Relaxed point defects in CsAgTe (Pmma)

Each is one defect in a periodic cell, named by the atoms that it adds and removes. Nearby atoms may have rearranged, and its site needn't be the most stable one. Unless it was free, the lattice is the bulk crystal's, which may come from another functional.

Ag in place of one Te atom (Ag17Cs16Te15, charge -2, atomic moments summing to 0.4 μB), relaxed in r2SCAN:
48
Lattice="0 10.683 -7.8382 0 10.683 7.8382 11.8896 0 -7.8382" pbc="T T T"
Cs 10.379 5.313 -10.32
Cs 4.496 10.724 -10.311
Cs 10.536 10.8 -10.197
Cs 10.538 15.899 -10.196
Te 7.43 8.014 -10.055
Te 7.465 13.35 -9.987
Ag 11.866 2.669 -7.898
Ag 5.943 7.995 -7.855
Ag 8.915 8.041 -7.853
Ag 8.916 18.661 -7.854
Ag 5.974 13.352 -7.781
Ag 9.008 13.354 -7.806
Te 10.406 2.669 -5.688
Te 4.463 8.004 -5.65
Te 10.396 8.031 -5.65
Te 4.393 13.347 -5.621
Te 10.395 18.67 -5.649
Cs 1.465 10.723 -5.471
Te 10.279 13.349 -5.477
Cs 7.457 5.311 -5.394
Cs 7.403 10.725 -5.384
Cs 7.403 15.975 -5.384
Cs 4.495 5.294 -2.473
Cs 10.378 10.706 -2.481
Cs 4.334 10.766 -2.416
Cs 4.334 15.934 -2.415
Ag 1.497 13.35 -2.297
Te 1.5 2.668 -2.226
Te 1.486 7.982 -2.213
Te 7.431 8.005 -2.216
Te 7.382 13.349 -2.228
Te 1.486 18.716 -2.213
Ag 5.826 13.351 -0.055
Ag 3.005 2.671 -0.039
Ag 0.007 8.016 -0.002
Ag 2.966 8.004 -0.003
Ag 5.943 8.021 -0.016
Ag 8.849 13.351 -0.016
Ag 0.006 18.685 -0.001
Ag 2.966 18.696 -0.003
Ag 0.101 13.349 0.089
Ag 2.868 13.346 0.08
Te 4.463 8.012 2.189
Te 4.617 13.351 2.311
Cs 1.465 5.295 2.366
Cs 7.457 10.709 2.442
Cs 1.496 10.792 2.393
Cs 1.496 15.907 2.389
